Relaxed crystal structures

PbSCl (C2/m), relaxed in r2SCAN+rVV10:
{"group": "C2/m", "cell": {"a": 9.435, "b": 4.451, "c": 7.951, "beta": 95.44}, "sites": [["Pb", "4i", 0.1734, 0, 0.249], ["S", "4i", 0.3976, 0, 0.535], ["Cl", "4i", 0.1371, 0, 0.8456]]}

Ba2PbCl6 (P-62m), relaxed in r2SCAN+rVV10:
{"group": "P-62m", "cell": {"a": 8.005, "c": 4.425}, "sites": [["Pb", "1b", 0, 0, 0.5], ["Ba", "2c", "1/3", "2/3", 0], ["Cl", "3f", 0.2482, 0, 0], ["Cl", "3g", 0.5914, 0, 0.5]]}

Ba2PbCl6 (P31c), relaxed in r2SCAN+rVV10:
{"group": "P31c", "cell": {"a": 7.904, "c": 9.411}, "sites": [["Ba", "2a", 0, 0, 0], ["Pb", "2b", "1/3", "2/3", 0.3067], ["Ba", "2b", "1/3", "2/3", 0.7658], ["Cl", "6c", 0.2528, 0.9865, 0.2498], ["Cl", "6c", 0.5998, 0.0227, 0.0007]]}

AlSCl (Pca21), relaxed in r2SCAN+rVV10:
{"group": "Pca2_1", "cell": {"a": 6.344, "b": 7.493, "c": 5.981}, "sites": [["Al", "4a", 0.0763, 0.133, 0], ["S", "4a", 0.0816, 0.1247, 0.3828], ["Cl", "4a", 0.932, 0.3663, 0.8875]]}

Li5SCl3 (P3m1), relaxed in r2SCAN+rVV10:
{"group": "P3m1", "cell": {"a": 3.941, "c": 12.522}, "sites": [["S", "1a", 0, 0, 0], ["Li", "1b", "1/3", "2/3", 0.0794], ["Cl", "1b", "1/3", "2/3", 0.2682], ["Li", "1a", 0, 0, 0.3155], ["Cl", "1a", 0, 0, 0.5087], ["Li", "1c", "2/3", "1/3", 0.5583], ["Cl", "1c", "2/3", "1/3", 0.7504], ["Li", "1a", 0, 0, 0.8075], ["Li", "1c", "2/3", "1/3", 0.9514]]}

GaSCl (Pca21), relaxed in r2SCAN+rVV10:
{"group": "Pca2_1", "cell": {"a": 6.338, "b": 7.427, "c": 6.012}, "sites": [["Ga", "4a", 0.0803, 0.1277, 0], ["S", "4a", 0.0735, 0.137, 0.3845], ["Cl", "4a", 0.9276, 0.3639, 0.8778]]}

AlSCl (Iba2), relaxed in r2SCAN+rVV10:
{"group": "Iba2", "cell": {"a": 6.384, "b": 15.503, "c": 5.978}, "sites": [["Al", "8c", 0.3331, 0.3146, 0], ["S", "8c", 0.3269, 0.3091, 0.3824], ["Cl", "8c", 0.2043, 0.4298, 0.8851]]}

AlSCl (Pmn21), relaxed in r2SCAN+rVV10:
{"group": "Pmn2_1", "cell": {"a": 3.614, "b": 6.526, "c": 5.957}, "sites": [["Al", "2a", 0, 0.0973, 0], ["S", "2a", 0, 0.0915, 0.3868], ["Cl", "2a", 0, 0.4026, 0.8984]]}
